Relaxed structures from a DFT study of CH3OH adsorbed on Ru(0001) precovered with 1.3 (EtCp) per nm²

They can include metastable forms and reference structures, such as a clean host or a free molecule. Learned potentials proposed many of the starting structures, and made any amorphous part.

A slab (C15H22ORu100), relaxed in rev-vdW-DF2 with the first 50 atoms held:
138
Lattice="13.5531 0 0 -6.7765 11.7373 0 0 0 25" pbc="T T F"
Ru 0 1.565 6
Ru 2.711 1.565 6
Ru 5.421 1.565 6
Ru 8.132 1.565 6
Ru 10.842 1.565 6
Ru -1.355 3.912 6
Ru 1.355 3.912 6
Ru 4.066 3.912 6
Ru 6.777 3.912 6
Ru 9.487 3.912 6
Ru -2.711 6.26 6
Ru 0 6.26 6
Ru 2.711 6.26 6
Ru 5.421 6.26 6
Ru 8.132 6.26 6
Ru -4.066 8.607 6
Ru -1.355 8.607 6
Ru 1.355 8.607 6
Ru 4.066 8.607 6
Ru 6.776 8.607 6
Ru -5.421 10.955 6
Ru -2.711 10.955 6
Ru 0 10.955 6
Ru 2.711 10.955 6
Ru 5.421 10.955 6
Ru 1.355 0.782 8.138
Ru 4.066 0.782 8.138
Ru 6.777 0.782 8.138
Ru 9.487 0.782 8.138
Ru 12.198 0.782 8.138
Ru 0 3.13 8.138
Ru 2.711 3.13 8.138
Ru 5.421 3.13 8.138
Ru 8.132 3.13 8.138
Ru 10.843 3.13 8.138
Ru -1.355 5.477 8.138
Ru 1.355 5.477 8.138
Ru 4.066 5.477 8.138
Ru 6.777 5.477 8.138
Ru 9.487 5.477 8.138
Ru -2.711 7.825 8.138
Ru 0 7.825 8.138
Ru 2.711 7.825 8.138
Ru 5.421 7.825 8.138
Ru 8.132 7.825 8.138
Ru -4.066 10.172 8.138
Ru -1.355 10.172 8.138
Ru 1.355 10.172 8.138
Ru 4.066 10.172 8.138
Ru 6.777 10.172 8.138
Ru 8.126 6.258 10.239
Ru 0.002 1.571 10.279
Ru 2.712 1.568 10.266
Ru 5.421 1.565 10.272
Ru 8.129 1.566 10.279
Ru 10.844 1.566 10.272
Ru -1.354 3.917 10.269
Ru 1.36 3.912 10.282
Ru 4.061 3.913 10.275
Ru 6.777 3.911 10.275
Ru 9.487 3.914 10.273
Ru -2.711 6.254 10.27
Ru 0.002 6.262 10.285
Ru 2.708 6.27 10.292
Ru 5.418 6.259 10.277
Ru -4.061 8.608 10.262
Ru -1.356 8.605 10.283
Ru 1.356 8.6 10.276
Ru 4.058 8.606 10.26
Ru 6.783 8.615 10.262
Ru -5.417 10.957 10.283
Ru -2.708 10.953 10.275
Ru -0.005 10.959 10.286
Ru 2.708 10.959 10.271
Ru 5.429 10.96 10.273
Ru 1.355 0.784 12.341
Ru 4.069 0.78 12.34
Ru 6.767 0.795 12.341
Ru 9.479 0.817 12.327
Ru 12.216 0.819 12.335
Ru -0.005 3.112 12.331
Ru 2.731 3.105 12.332
Ru 5.427 3.134 12.343
Ru 8.122 3.099 12.334
Ru 10.854 3.101 12.33
Ru 4.087 5.427 12.322
Ru 6.756 5.441 12.335
Ru -1.34 5.463 12.322
Ru -0.002 7.826 12.33
Ru 8.148 7.832 12.343
Ru -4.065 10.206 12.331
Ru -1.348 10.19 12.332
Ru 1.311 10.197 12.341
Ru 4.06 10.212 12.336
Ru 6.813 10.212 12.333
Ru 1.343 5.452 12.39
Ru 9.493 5.453 12.39
Ru -2.688 7.825 12.436
Ru 2.728 7.828 12.416
Ru 5.411 7.818 12.351
C 8.521 6.291 14.425
C 5.255 9.248 14.389
H 2.302 4.5 14.548
C 9.86 5.734 14.515
C -2.776 6.904 14.52
C 4.935 7.837 14.478
C 8.57 7.751 14.453
C -3.553 8.111 14.514
C 4.028 10.022 14.479
H 1.066 10.219 14.466
C 3.461 7.746 14.58
C 2.926 9.071 14.612
O 1.585 5.162 14.718
H 7.641 5.721 14.749
H 0.431 7.731 14.688
H 6.23 9.677 14.658
H -3.205 9.061 14.924
H 3.994 11.014 14.933
H 11.076 4.013 14.974
H -1.775 6.849 14.95
H 2.946 6.885 15.005
H 5.587 7.113 14.971
H 7.825 8.327 15.007
H 0.203 3.605 15.054
H 9.344 3.761 15.167
C 1.598 9.505 15.163
C 10.148 4.496 15.337
C 0.56 4.541 15.52
H -0.272 5.253 15.578
C 0.638 8.396 15.556
H -0.319 8.814 15.899
H 1.803 10.157 16.035
H 1.058 7.763 16.352
H 0.952 4.338 16.529
C 10.27 4.805 16.836
H -2.465 5.514 17.037
H 9.341 5.252 17.222
H 10.47 3.887 17.408

A slab (C15H22ORu100), relaxed in rev-vdW-DF2 with the first 50 atoms held:
138
Lattice="13.5531 0 0 -6.7765 11.7373 0 0 0 25" pbc="T T F"
Ru 0 1.565 6
Ru 2.711 1.565 6
Ru 5.421 1.565 6
Ru 8.132 1.565 6
Ru 10.842 1.565 6
Ru -1.355 3.912 6
Ru 1.355 3.912 6
Ru 4.066 3.912 6
Ru 6.777 3.912 6
Ru 9.487 3.912 6
Ru -2.711 6.26 6
Ru 0 6.26 6
Ru 2.711 6.26 6
Ru 5.421 6.26 6
Ru 8.132 6.26 6
Ru -4.066 8.607 6
Ru -1.355 8.607 6
Ru 1.355 8.607 6
Ru 4.066 8.607 6
Ru 6.776 8.607 6
Ru -5.421 10.955 6
Ru -2.711 10.955 6
Ru 0 10.955 6
Ru 2.711 10.955 6
Ru 5.421 10.955 6
Ru 1.355 0.782 8.138
Ru 4.066 0.782 8.138
Ru 6.777 0.782 8.138
Ru 9.487 0.782 8.138
Ru 12.198 0.782 8.138
Ru 0 3.13 8.138
Ru 2.711 3.13 8.138
Ru 5.421 3.13 8.138
Ru 8.132 3.13 8.138
Ru 10.843 3.13 8.138
Ru -1.355 5.477 8.138
Ru 1.355 5.477 8.138
Ru 4.066 5.477 8.138
Ru 6.777 5.477 8.138
Ru 9.487 5.477 8.138
Ru -2.711 7.825 8.138
Ru 0 7.825 8.138
Ru 2.711 7.825 8.138
Ru 5.421 7.825 8.138
Ru 8.132 7.825 8.138
Ru -4.066 10.172 8.138
Ru -1.355 10.172 8.138
Ru 1.355 10.172 8.138
Ru 4.066 10.172 8.138
Ru 6.777 10.172 8.138
Ru 6.772 3.91 10.235
Ru 0.005 1.566 10.282
Ru 2.709 1.563 10.287
Ru 5.42 1.561 10.277
Ru 8.134 1.567 10.273
Ru 10.843 1.566 10.273
Ru -1.35 3.914 10.276
Ru 1.354 3.92 10.269
Ru 4.061 3.914 10.279
Ru 9.484 3.909 10.264
Ru -2.713 6.259 10.284
Ru 0.001 6.255 10.272
Ru 2.702 6.26 10.26
Ru 5.427 6.267 10.267
Ru 8.139 6.259 10.265
Ru -4.063 8.609 10.278
Ru -1.358 8.61 10.285
Ru 1.354 8.608 10.271
Ru 4.072 8.613 10.272
Ru 6.781 8.612 10.286
Ru -5.42 10.962 10.281
Ru -2.712 10.958 10.266
Ru -0.001 10.956 10.28
Ru 2.714 10.956 10.273
Ru 5.423 10.961 10.272
Ru 6.769 0.749 12.334
Ru 4.099 0.789 12.335
Ru 9.501 0.75 12.332
Ru 12.181 0.785 12.335
Ru -0.023 3.133 12.331
Ru 2.724 3.106 12.32
Ru 5.401 3.095 12.33
Ru 10.879 3.116 12.324
Ru -1.344 5.471 12.331
Ru -2.697 7.847 12.335
Ru -0.042 7.846 12.329
Ru 2.696 7.852 12.344
Ru 5.457 7.864 12.334
Ru 8.129 7.859 12.331
Ru -4.052 10.149 12.333
Ru -1.362 10.18 12.344
Ru 1.348 10.198 12.329
Ru 4.084 10.209 12.341
Ru 6.763 10.163 12.336
Ru 1.365 0.781 12.383
Ru 8.138 3.108 12.38
Ru 4.058 5.47 12.352
Ru 6.8 5.481 12.351
Ru 9.513 5.476 12.432
Ru 1.36 5.473 12.456
C 7.15 3.979 14.418
C 3.871 6.849 14.391
C 8.47 3.373 14.505
C 9.426 4.507 14.514
C 3.635 5.421 14.479
C 7.253 5.434 14.462
C 8.696 5.742 14.522
C 2.6 7.55 14.471
C 2.17 5.242 14.591
C 1.547 6.53 14.619
H 0.293 0.491 14.712
O 1.205 0.854 14.658
H 6.252 3.435 14.736
H -1.009 5.255 14.658
H 4.819 7.331 14.665
H -0.265 7.705 14.714
H 10.431 4.4 14.925
H 9.081 6.674 14.94
H 9.658 1.645 14.996
H 1.724 4.343 15.02
H 4.331 4.737 14.969
H 6.524 6.038 15.008
H 2.513 8.524 14.96
H 7.914 1.402 15.138
H -4.697 10.746 15.184
H 3.097 0.473 15.342
C 8.72 2.13 15.331
C 0.256 6.908 15.299
C 2.089 0.067 15.491
C -0.715 5.78 15.594
H -1.63 6.165 16.067
H 0.535 7.411 16.247
H -0.272 5.017 16.254
H 1.785 0.171 16.543
C 8.804 2.439 16.833
H 9.632 3.131 17.053
H 7.873 2.904 17.193
H 8.971 1.518 17.41

A slab (C15H22ORu100), relaxed in rev-vdW-DF2 with the first 50 atoms held:
138
Lattice="13.5531 0 0 -6.7765 11.7373 0 0 0 25" pbc="T T F"
Ru 0 1.565 6
Ru 2.711 1.565 6
Ru 5.421 1.565 6
Ru 8.132 1.565 6
Ru 10.842 1.565 6
Ru -1.355 3.912 6
Ru 1.355 3.912 6
Ru 4.066 3.912 6
Ru 6.777 3.912 6
Ru 9.487 3.912 6
Ru -2.711 6.26 6
Ru 0 6.26 6
Ru 2.711 6.26 6
Ru 5.421 6.26 6
Ru 8.132 6.26 6
Ru -4.066 8.607 6
Ru -1.355 8.607 6
Ru 1.355 8.607 6
Ru 4.066 8.607 6
Ru 6.776 8.607 6
Ru -5.421 10.955 6
Ru -2.711 10.955 6
Ru 0 10.955 6
Ru 2.711 10.955 6
Ru 5.421 10.955 6
Ru 1.355 0.782 8.138
Ru 4.066 0.782 8.138
Ru 6.777 0.782 8.138
Ru 9.487 0.782 8.138
Ru 12.198 0.782 8.138
Ru 0 3.13 8.138
Ru 2.711 3.13 8.138
Ru 5.421 3.13 8.138
Ru 8.132 3.13 8.138
Ru 10.843 3.13 8.138
Ru -1.355 5.477 8.138
Ru 1.355 5.477 8.138
Ru 4.066 5.477 8.138
Ru 6.777 5.477 8.138
Ru 9.487 5.477 8.138
Ru -2.711 7.825 8.138
Ru 0 7.825 8.138
Ru 2.711 7.825 8.138
Ru 5.421 7.825 8.138
Ru 8.132 7.825 8.138
Ru -4.066 10.172 8.138
Ru -1.355 10.172 8.138
Ru 1.355 10.172 8.138
Ru 4.066 10.172 8.138
Ru 6.777 10.172 8.138
Ru -0.002 1.566 10.278
Ru 2.71 1.564 10.272
Ru 5.418 1.567 10.272
Ru 8.137 1.568 10.251
Ru 10.84 1.564 10.268
Ru -1.356 3.912 10.267
Ru 1.353 3.91 10.285
Ru 4.062 3.915 10.28
Ru 6.778 3.913 10.264
Ru 9.489 3.912 10.267
Ru -2.707 6.261 10.279
Ru -0.005 6.261 10.277
Ru 2.704 6.271 10.297
Ru 5.419 6.261 10.272
Ru 8.124 6.264 10.269
Ru -4.07 8.604 10.274
Ru -1.361 8.605 10.28
Ru 1.352 8.597 10.272
Ru 4.065 8.605 10.258
Ru 6.786 8.613 10.26
Ru 5.425 10.95 10.27
Ru -5.423 10.95 10.279
Ru -2.714 10.954 10.276
Ru -0.007 10.956 10.289
Ru 2.71 10.956 10.273
Ru 1.347 0.778 12.341
Ru 4.028 0.773 12.329
Ru 9.519 0.808 12.329
Ru 12.198 0.807 12.33
Ru -0.01 3.098 12.331
Ru 2.696 3.114 12.327
Ru 10.869 3.122 12.333
Ru 4.064 5.447 12.314
Ru -1.378 5.478 12.328
Ru 6.777 5.499 12.325
Ru 9.498 5.49 12.336
Ru -2.721 7.831 12.342
Ru -0.046 7.814 12.332
Ru 8.151 7.814 12.331
Ru -1.381 10.142 12.329
Ru -4.067 10.164 12.344
Ru 1.316 10.158 12.337
Ru 4.068 10.197 12.339
Ru 6.825 10.18 12.337
Ru 6.76 0.77 12.385
Ru 5.397 3.139 12.449
Ru 8.149 3.141 12.361
Ru 1.326 5.455 12.382
Ru 2.722 7.817 12.394
Ru 5.431 7.814 12.4
H 1.067 10.278 14.308
C 7.687 1.523 14.398
C 6.307 1.104 14.496
C 5.487 2.332 14.539
C 7.784 2.997 14.48
C 6.374 3.462 14.505
C 4.801 7.654 14.52
C 5.288 9.008 14.461
C 4.142 9.92 14.479
H 1.924 4.381 14.604
H 9.47 5.433 14.59
C 3.324 7.715 14.557
C 2.94 9.097 14.571
H 8.524 0.902 14.741
O 1.374 5.195 14.708
H 0.398 7.874 14.847
H 6.286 9.311 14.79
H 6.101 4.438 14.914
H 5.988 0.176 14.974
H 4.491 2.353 14.983
H 5.36 6.84 14.983
H 2.711 6.921 14.982
H 4.202 10.899 14.962
H -0.262 3.924 15.104
C 1.636 9.646 15.074
H 9.771 3.067 15.274
H -0.53 5.679 15.312
C 8.795 3.546 15.475
C 0.187 4.863 15.467
C 8.97 5.056 15.512
H 8.016 5.596 15.604
C 0.656 8.621 15.623
H 1.868 10.411 15.84
H -0.281 9.101 15.937
H 9.617 5.359 16.35
H 8.481 3.204 16.483
H 0.45 4.781 16.534
H 1.087 8.084 16.481

A slab (C15H22ORu100), relaxed in rev-vdW-DF2 with the first 50 atoms held:
138
Lattice="13.5531 0 0 -6.7765 11.7373 0 0 0 25" pbc="T T F"
Ru 0 1.565 6
Ru 2.711 1.565 6
Ru 5.421 1.565 6
Ru 8.132 1.565 6
Ru 10.842 1.565 6
Ru -1.355 3.912 6
Ru 1.355 3.912 6
Ru 4.066 3.912 6
Ru 6.777 3.912 6
Ru 9.487 3.912 6
Ru -2.711 6.26 6
Ru 0 6.26 6
Ru 2.711 6.26 6
Ru 5.421 6.26 6
Ru 8.132 6.26 6
Ru -4.066 8.607 6
Ru -1.355 8.607 6
Ru 1.355 8.607 6
Ru 4.066 8.607 6
Ru 6.776 8.607 6
Ru -5.421 10.955 6
Ru -2.711 10.955 6
Ru 0 10.955 6
Ru 2.711 10.955 6
Ru 5.421 10.955 6
Ru 1.355 0.782 8.138
Ru 4.066 0.782 8.138
Ru 6.777 0.782 8.138
Ru 9.487 0.782 8.138
Ru 12.198 0.782 8.138
Ru 0 3.13 8.138
Ru 2.711 3.13 8.138
Ru 5.421 3.13 8.138
Ru 8.132 3.13 8.138
Ru 10.843 3.13 8.138
Ru -1.355 5.477 8.138
Ru 1.355 5.477 8.138
Ru 4.066 5.477 8.138
Ru 6.777 5.477 8.138
Ru 9.487 5.477 8.138
Ru -2.711 7.825 8.138
Ru 0 7.825 8.138
Ru 2.711 7.825 8.138
Ru 5.421 7.825 8.138
Ru 8.132 7.825 8.138
Ru -4.066 10.172 8.138
Ru -1.355 10.172 8.138
Ru 1.355 10.172 8.138
Ru 4.066 10.172 8.138
Ru 6.777 10.172 8.138
Ru -0.002 1.567 10.262
Ru 2.709 1.563 10.276
Ru 5.417 1.569 10.267
Ru 8.132 1.569 10.264
Ru 10.847 1.562 10.266
Ru -1.36 3.908 10.281
Ru 1.355 3.911 10.287
Ru 4.065 3.911 10.282
Ru 6.774 3.916 10.27
Ru 9.49 3.915 10.255
Ru -2.718 6.258 10.269
Ru 0.006 6.265 10.283
Ru 2.713 6.256 10.264
Ru 5.415 6.267 10.284
Ru 8.127 6.264 10.261
Ru -4.074 8.608 10.267
Ru -1.359 8.613 10.274
Ru 1.358 8.608 10.257
Ru 4.067 8.606 10.267
Ru 6.776 8.609 10.286
Ru 2.708 10.949 10.289
Ru -5.422 10.957 10.283
Ru -2.717 10.96 10.284
Ru -0.01 10.961 10.271
Ru 5.424 10.957 10.29
Ru 1.364 0.804 12.334
Ru 4.071 0.784 12.344
Ru 6.752 0.792 12.326
Ru 9.514 0.761 12.325
Ru 12.208 0.788 12.331
Ru 0.015 3.124 12.34
Ru 2.711 3.13 12.346
Ru 5.387 3.123 12.332
Ru 8.106 3.114 12.346
Ru 1.372 5.429 12.332
Ru -1.328 5.472 12.318
Ru 4.089 5.462 12.337
Ru 6.736 5.512 12.341
Ru -2.748 7.84 12.33
Ru -0.012 7.817 12.349
Ru 5.433 7.8 12.334
Ru 8.146 7.833 12.332
Ru -4.046 10.164 12.336
Ru -1.4 10.205 12.342
Ru 4.088 10.193 12.323
Ru 10.851 3.126 12.421
Ru 9.505 5.493 12.388
Ru 2.722 7.822 12.425
Ru 1.365 10.189 12.377
Ru 6.779 10.18 12.381
C 8.402 4.582 14.427
C 0.305 9.308 14.426
C 9.729 2.662 14.479
C 8.329 3.122 14.475
C 10.616 3.794 14.539
C 9.781 5.017 14.506
C 1.699 7.432 14.502
C 0.28 7.846 14.479
C 2.54 8.595 14.542
C 1.668 9.788 14.501
H 7.559 5.213 14.735
H 7.591 9.393 14.69
H -0.559 9.911 14.734
O 6.817 10 14.663
H 10.008 1.665 14.836
H 2.008 6.452 14.875
H 7.201 1.352 14.952
H 6.276 2.851 15.038
H -1.955 3.761 15.012
H 10.071 5.937 15.017
H -0.78 6.05 14.984
H -1.762 7.526 15.031
H 3.538 8.608 14.983
H 1.935 10.722 14.999
H -5.553 11.666 15.187
C 7.262 2.412 15.277
C -0.767 7.115 15.289
H 13.003 0.093 15.363
C 7.077 11.151 15.499
H 7.146 10.83 16.55
C 7.516 2.481 16.79
C -0.532 7.221 16.802
H 8.476 2.012 17.054
H 7.546 3.526 17.134
H 0.441 6.79 17.083
H -0.543 8.272 17.128
H 6.719 1.963 17.343
H -1.315 6.683 17.359
